Relaxed structures: Cmcm YGe3(001) on Pmmn Cu3Al(001)

2 cells of YGe3(001) on 4 of Cu3Al(001), with [100] along [100]; the film is strained by +4.4% and −3.1% in the plane and −0.2% along its normal. The learned potential PET-MAD placed the film on the substrate, for up to three pairs of terminations. DFT then relaxed up to 6 Å on each side of the interface, with the rest of the substrate held and the rest of the film rigid, and the same atoms of each slab alone.

The interface (24 Al, 72 Cu, 36 Ge and 12 Y atoms), relaxed in r2SCAN+rVV10:
144
Lattice="4.1751 0 0 0 20.3843 0 0 0 38.4" pbc="T T F"
Cu 2.086 1.264 7.474
Cu 2.086 3.83 7.473
Cu 2.086 6.36 7.474
Cu 2.086 8.926 7.473
Cu 2.086 11.456 7.474
Cu 2.086 14.022 7.473
Cu 2.086 16.552 7.474
Cu 2.086 19.118 7.473
Al 4.174 2.549 7.996
Al 4.174 7.645 7.996
Al 4.174 12.741 7.996
Al 4.174 17.837 7.996
Cu 0 -0.002 8.075
Cu 0 5.094 8.075
Cu 0 10.19 8.075
Cu 0 15.286 8.075
Al 2.089 0 9.617
Cu 2.088 2.547 9.631
Al 2.089 5.096 9.617
Cu 2.088 7.643 9.631
Al 2.089 10.192 9.617
Cu 2.088 12.739 9.631
Al 2.089 15.288 9.617
Cu 2.088 17.835 9.631
Cu 0 1.281 10.322
Cu 4.175 3.815 10.323
Cu 0 6.377 10.322
Cu 4.175 8.911 10.323
Cu 0 11.474 10.322
Cu 4.175 14.007 10.323
Cu 0 16.57 10.322
Cu 4.175 19.103 10.323
Cu 2.088 1.276 11.802
Cu 2.088 3.819 11.801
Cu 2.088 6.372 11.802
Cu 2.088 8.915 11.801
Cu 2.088 11.468 11.802
Cu 2.088 14.011 11.801
Cu 2.088 16.564 11.802
Cu 2.088 19.107 11.801
Cu 0 0 12.531
Al 0 2.548 12.543
Cu 0 5.096 12.531
Al 0 7.644 12.543
Cu 0 10.192 12.531
Al 0 12.74 12.543
Cu 0 15.288 12.531
Al 0 17.836 12.543
Al 2.088 0 13.997
Cu 2.088 2.548 14.009
Al 2.088 5.096 13.997
Cu 2.088 7.644 14.009
Al 2.088 10.192 13.997
Cu 2.088 12.74 14.009
Al 2.088 15.288 13.997
Cu 2.088 17.836 14.009
Cu 4.171 1.272 14.793
Cu 0.005 3.823 14.784
Cu 0.021 6.352 14.755
Cu 0.005 8.936 14.762
Cu 0.005 11.464 14.793
Cu 4.17 14.016 14.784
Cu 4.154 16.545 14.755
Cu 4.17 19.128 14.762
Cu 2.073 1.295 16.249
Cu 2.105 3.814 16.25
Cu 2.136 6.348 16.204
Cu 2.116 8.944 16.222
Cu 2.103 11.488 16.249
Cu 2.071 14.006 16.25
Cu 2.039 16.54 16.203
Cu 2.059 19.136 16.221
Al 0.078 7.636 16.927
Al 4.098 17.828 16.927
Cu 4.133 0.03 17.003
Al 0.005 2.554 17.034
Cu 0.05 5.077 17.002
Cu 0.043 10.223 17.003
Al 4.172 12.746 17.034
Cu 4.126 15.269 17.002
Cu 2.235 7.631 18.37
Cu 1.941 17.823 18.369
Cu 2.102 2.539 18.468
Al 2.151 5.117 18.514
Al 2.163 10.179 18.54
Cu 2.075 12.733 18.47
Al 2.025 15.311 18.514
Al 2.014 20.37 18.541
Cu 0.151 6.391 19.148
Cu 0.152 8.889 19.092
Cu 4.026 19.08 19.094
Cu 4.025 16.584 19.151
Cu 0.064 1.319 19.389
Cu 4.073 3.84 19.369
Cu 4.113 11.511 19.393
Cu 0.102 14.034 19.364
Ge 1.734 2.918 20.793
Ge 2.451 13.107 20.794
Ge 0.962 10.03 21.05
Ge 3.224 20.223 21.053
Y 2.812 7.651 21.198
Y 1.375 17.843 21.196
Ge 0.82 5.343 21.271
Ge 3.365 15.533 21.272
Y 1.119 0.805 22.974
Ge 3.091 5.367 23.003
Y 3.068 10.997 22.973
Ge 1.094 15.559 23.002
Ge 0.829 8.532 23.069
Ge 3.358 18.723 23.069
Ge 3.113 2.935 23.176
Ge 1.074 13.127 23.174
Ge 1.116 3.049 24.976
Ge 0.955 5.495 25.034
Y 3.045 7.635 25.01
Ge 1.007 10.147 24.987
Ge 3.068 13.24 24.975
Ge 3.236 15.686 25.035
Y 1.144 17.826 25.01
Ge 3.18 20.339 24.987
Ge 3.138 2.933 26.698
Ge 1.05 13.125 26.698
Ge 3.138 5.383 26.879
Ge 1.052 8.517 26.933
Ge 1.05 15.575 26.879
Ge 3.139 18.709 26.933
Y 1.049 0.776 26.957
Y 3.136 10.969 26.957
Ge 1.054 5.459 28.764
Ge 3.142 15.651 28.764
Ge 1.05 10.016 28.914
Ge 3.137 20.208 28.914
Ge 1.045 3.007 29.047
Y 3.14 7.635 28.982
Ge 3.132 13.199 29.047
Y 1.052 17.827 28.982
Ge 3.15 5.153 30.474
Ge 1.062 15.345 30.474
Ge 3.135 2.781 30.731
Ge 1.048 12.973 30.731
Y 1.048 0.656 30.875
Y 3.136 10.848 30.875
Ge 1.05 8.72 31.008
Ge 3.137 18.912 31.008

The strained slab of Cmcm YGe3(001) alone (36 Ge and 12 Y atoms), relaxed in r2SCAN+rVV10:
48
Lattice="4.1751 0 0 0 20.3843 0 0 0 24" pbc="T T F"
Ge 1.079 9.887 7.005
Ge 3.11 20.079 7.005
Y 3.164 7.803 7.068
Y 1.024 17.995 7.068
Ge 1.034 3.26 7.346
Ge 1.089 5.657 7.252
Ge 3.17 13.452 7.344
Ge 3.083 15.848 7.254
Ge 3.115 2.922 8.915
Ge 3.205 5.386 8.925
Ge 1.091 13.116 8.916
Ge 0.947 15.578 8.926
Y 1.035 0.804 8.992
Y 3.161 10.996 8.992
Ge 1.071 8.562 9.087
Ge 3.124 18.754 9.087
Ge 1.063 3.037 11.044
Y 3.146 7.65 11.029
Ge 1.06 10.162 11.014
Ge 3.118 13.229 11.044
Y 1.049 17.843 11.029
Ge 3.131 20.353 11.014
Ge 1.038 5.469 11.164
Ge 3.166 15.661 11.163
Ge 3.139 2.945 12.725
Ge 1.052 13.137 12.725
Ge 3.139 5.395 12.905
Ge 1.052 15.587 12.905
Y 1.05 0.788 12.984
Ge 1.053 8.529 12.96
Y 3.138 10.981 12.984
Ge 3.141 18.721 12.96
Ge 1.056 5.471 14.79
Ge 3.143 15.663 14.79
Ge 1.051 10.028 14.941
Ge 3.139 20.22 14.941
Y 3.141 7.647 15.009
Y 1.054 17.839 15.009
Ge 1.046 3.019 15.074
Ge 3.134 13.211 15.074
Ge 3.151 5.165 16.501
Ge 1.064 15.357 16.501
Ge 3.137 2.793 16.758
Ge 1.049 12.985 16.758
Y 1.05 0.668 16.901
Y 3.137 10.86 16.901
Ge 1.051 8.732 17.035
Ge 3.139 18.924 17.035

The interface (24 Al, 72 Cu, 36 Ge and 12 Y atoms), relaxed in r2SCAN+rVV10:
144
Lattice="4.1751 0 0 0 20.3843 0 0 0 38.4" pbc="T T F"
Al 2.087 5.094 7.438
Al 2.087 10.19 7.438
Al 2.087 15.286 7.438
Al 2.087 20.382 7.438
Cu 2.089 2.546 7.483
Cu 2.089 7.642 7.483
Cu 2.089 12.738 7.483
Cu 2.089 17.834 7.483
Cu 0 1.275 8.084
Cu 0.001 3.814 8.084
Cu 0 6.371 8.084
Cu 0.001 8.91 8.084
Cu 0 11.467 8.084
Cu 0.001 14.006 8.084
Cu 0 16.564 8.084
Cu 0.001 19.102 8.084
Cu 2.086 1.273 9.63
Cu 2.088 3.821 9.629
Cu 2.086 6.369 9.63
Cu 2.088 8.917 9.629
Cu 2.086 11.465 9.63
Cu 2.088 14.013 9.629
Cu 2.086 16.561 9.63
Cu 2.088 19.109 9.629
Cu 0 -0.001 10.315
Al 4.175 2.548 10.338
Cu 0 5.095 10.315
Al 4.175 7.644 10.338
Cu 0 10.191 10.315
Al 4.175 12.74 10.338
Cu 0 15.287 10.315
Al 4.175 17.836 10.338
Al 2.087 0 11.823
Cu 2.088 2.546 11.82
Al 2.087 5.096 11.823
Cu 2.088 7.643 11.82
Al 2.087 10.192 11.823
Cu 2.088 12.739 11.82
Al 2.087 15.288 11.823
Cu 2.088 17.835 11.82
Cu 0 1.27 12.555
Cu 0 3.826 12.555
Cu 0 6.366 12.555
Cu 0 8.922 12.555
Cu 0 11.462 12.555
Cu 0 14.019 12.555
Cu 0 16.558 12.555
Cu 0 19.115 12.555
Cu 2.088 1.278 14.005
Cu 2.088 3.818 14.005
Cu 2.088 6.374 14.005
Cu 2.088 8.914 14.005
Cu 2.088 11.471 14.005
Cu 2.088 14.01 14.005
Cu 2.088 16.567 14.005
Cu 2.088 19.106 14.005
Cu 0.008 5.111 14.743
Cu 4.167 15.303 14.743
Al 0.017 2.533 14.763
Al 4.173 7.654 14.796
Cu 4.162 10.19 14.767
Al 4.158 12.725 14.763
Al 0.002 17.846 14.796
Cu 0.013 20.382 14.767
Cu 2.141 2.51 16.243
Al 2.123 5.118 16.227
Al 2.052 10.172 16.241
Cu 2.034 12.703 16.243
Al 2.051 15.311 16.227
Al 2.122 20.365 16.241
Cu 2.08 7.648 16.284
Cu 2.094 17.841 16.284
Cu 0.089 3.84 16.907
Cu 4.085 14.032 16.907
Cu 0.057 1.226 17.016
Cu 0.019 6.398 17.036
Cu 4.118 11.418 17.015
Cu 4.155 16.591 17.035
Cu 4.139 8.931 17.056
Cu 0.035 19.123 17.057
Cu 2.253 3.781 18.376
Cu 1.921 13.974 18.377
Cu 2.177 1.241 18.526
Cu 2.15 6.326 18.535
Cu 2.024 8.884 18.474
Cu 1.997 11.433 18.526
Cu 2.024 16.519 18.535
Cu 2.149 19.077 18.475
Al 0.172 2.567 19.06
Cu 0.162 5.043 19.103
Al 4.001 12.759 19.058
Cu 4.011 15.236 19.103
Cu 4.131 0.007 19.409
Al 4.082 7.681 19.356
Cu 0.042 10.199 19.408
Al 0.09 17.872 19.356
Ge 2.287 9.392 20.802
Ge 1.884 19.582 20.803
Ge 1.077 6.212 21.023
Ge 3.093 16.404 21.023
Ge 0.838 1.535 21.337
Y 2.808 3.851 21.25
Ge 3.33 11.728 21.334
Y 1.361 14.042 21.251
Y 3.109 7.212 22.989
Y 1.06 17.404 22.988
Ge 3.124 1.576 23.073
Ge 0.83 4.749 23.096
Ge 1.037 11.768 23.075
Ge 3.34 14.941 23.096
Ge 1.088 9.334 23.202
Ge 3.081 19.526 23.205
Y 3.037 3.86 25.032
Ge 1.012 6.369 25.007
Ge 3.054 9.455 25.003
Y 1.134 14.052 25.032
Ge 3.156 16.561 25.007
Ge 1.11 19.648 25.003
Ge 0.941 1.712 25.071
Ge 3.232 11.903 25.069
Ge 1.04 9.343 26.72
Ge 3.128 19.535 26.72
Ge 3.128 1.6 26.901
Ge 1.04 11.792 26.901
Ge 1.042 4.734 26.955
Y 3.126 7.186 26.979
Ge 3.13 14.927 26.955
Y 1.039 17.378 26.979
Ge 1.044 1.676 28.786
Ge 3.132 11.868 28.786
Ge 1.04 6.234 28.936
Ge 3.127 16.426 28.936
Y 3.13 3.852 29.005
Y 1.042 14.045 29.005
Ge 3.122 9.416 29.07
Ge 1.035 19.609 29.07
Ge 3.14 1.37 30.497
Ge 1.052 11.562 30.497
Ge 1.038 9.19 30.754
Ge 3.125 19.383 30.754
Y 3.126 7.066 30.897
Y 1.038 17.258 30.897
Ge 1.04 4.938 31.031
Ge 3.127 15.13 31.031
